Relaxed structures: Im-3m Fe(110) on Im-3m Li(110)

6 cells of Fe(110) on 4 of Li(110), with [1-1-1] along [1-10]; the film is strained by −0.7% and −0.7% in the plane and +0.7% along its normal. The learned potential PET-MAD placed the film on the substrate, for up to three pairs of terminations. DFT then relaxed up to 6 Å on each side of the interface, with the rest of the substrate held and the rest of the film rigid, and the same atoms of each slab alone.

The interface (Fe36Li20), relaxed in r2SCAN+rVV10:
56
Lattice="-4.0113 2.8364 0 -4.0113 -5.6728 0 0 0 35.84" pbc="T T F"
Li -4.02 -5.656 6.744
Li -5.023 -2.82 6.744
Li -2.014 -2.82 6.744
Li -3.017 0.017 6.744
Li -6.012 -4.252 9.105
Li -7.015 -1.415 9.105
Li -4.006 -1.415 9.105
Li -5.009 1.421 9.105
Li -5.014 -2.836 11.521
Li -2.006 -2.836 11.521
Li -3.009 0 11.521
Li 0 0 11.521
Li -5.999 -4.25 14.038
Li -7.015 -1.421 14.013
Li -4.004 -1.434 14.047
Li -5.003 1.416 14.067
Li -4.911 -2.926 16.619
Li -7.908 -2.813 16.612
Li -5.925 -0.163 16.625
Li -2.879 -0.052 16.612
Fe -3.753 -3.511 18.942
Fe -1.732 0.728 18.926
Fe -5.786 -2.116 18.956
Fe -1.774 -2.063 18.975
Fe -3.797 -0.697 18.956
Fe -3.742 2.115 18.998
Fe -3.76 -4.941 20.978
Fe -5.765 -3.529 20.973
Fe -3.767 -2.105 20.977
Fe -5.771 -0.685 20.976
Fe -1.757 -0.681 20.979
Fe -3.763 0.724 20.983
Fe -3.762 -3.524 22.997
Fe -5.767 -2.107 22.997
Fe -1.757 -2.106 23
Fe -3.762 -0.688 23
Fe -1.756 0.73 22.999
Fe -3.761 2.149 23
Fe -3.761 -4.942 25.018
Fe -5.767 -3.524 25.018
Fe -3.761 -2.106 25.018
Fe -5.767 -0.688 25.018
Fe -1.756 -0.688 25.018
Fe -3.761 0.73 25.018
Fe -3.761 -3.524 27.051
Fe -5.767 -2.106 27.051
Fe -1.756 -2.106 27.051
Fe -3.761 -0.688 27.051
Fe -1.756 0.73 27.051
Fe -3.761 2.148 27.051
Fe -3.761 -4.942 29.084
Fe -5.767 -3.524 29.084
Fe -3.761 -2.106 29.084
Fe -5.767 -0.688 29.084
Fe -1.756 -0.688 29.084
Fe -3.761 0.73 29.084

The slab of Im-3m Li(110) alone (Li20), relaxed in r2SCAN+rVV10:
20
Lattice="-4.0113 2.8364 0 -4.0113 -5.6728 0 0 0 23.04" pbc="T T F"
Li -4.02 -5.656 6.748
Li -5.023 -2.82 6.748
Li -2.014 -2.82 6.748
Li -3.017 0.017 6.748
Li -6.012 -4.252 9.108
Li -7.015 -1.415 9.108
Li -4.006 -1.415 9.108
Li -5.009 1.421 9.108
Li -5.014 -2.836 11.524
Li -2.006 -2.836 11.524
Li -3.009 0 11.524
Li 0 0 11.524
Li -7.014 -1.424 13.935
Li -4.006 -1.424 13.935
Li -5.009 1.412 13.935
Li -2 1.413 13.935
Li -5.007 -2.846 16.292
Li -6.01 -0.009 16.292
Li -3.001 -0.009 16.292
Li -4.004 2.827 16.292

The strained slab of Im-3m Fe(110) alone (Fe36), relaxed in r2SCAN+rVV10:
36
Lattice="-4.0113 2.8364 0 -4.0113 -5.6728 0 0 0 24" pbc="T T F"
Fe -3.752 -3.529 6.945
Fe -5.757 -2.11 6.945
Fe -1.746 -2.11 6.945
Fe -3.752 -0.692 6.945
Fe -1.746 0.726 6.945
Fe -3.752 2.144 6.945
Fe -3.752 -4.947 8.954
Fe -5.757 -3.529 8.954
Fe -3.752 -2.111 8.954
Fe -5.757 -0.692 8.954
Fe -1.746 -0.692 8.954
Fe -3.752 0.726 8.954
Fe -3.752 -3.529 10.983
Fe -5.757 -2.11 10.983
Fe -1.746 -2.11 10.983
Fe -3.752 -0.692 10.983
Fe -1.746 0.726 10.983
Fe -3.752 2.144 10.983
Fe -3.752 -4.947 13.017
Fe -5.757 -3.529 13.017
Fe -3.752 -2.11 13.017
Fe -5.757 -0.692 13.017
Fe -1.746 -0.692 13.017
Fe -3.752 0.726 13.017
Fe -3.752 -3.529 15.05
Fe -5.757 -2.11 15.05
Fe -1.746 -2.11 15.05
Fe -3.752 -0.692 15.05
Fe -1.746 0.726 15.05
Fe -3.752 2.144 15.05
Fe -3.752 -4.947 17.083
Fe -5.757 -3.529 17.083
Fe -3.752 -2.11 17.083
Fe -5.757 -0.692 17.083
Fe -1.746 -0.692 17.083
Fe -3.752 0.726 17.083
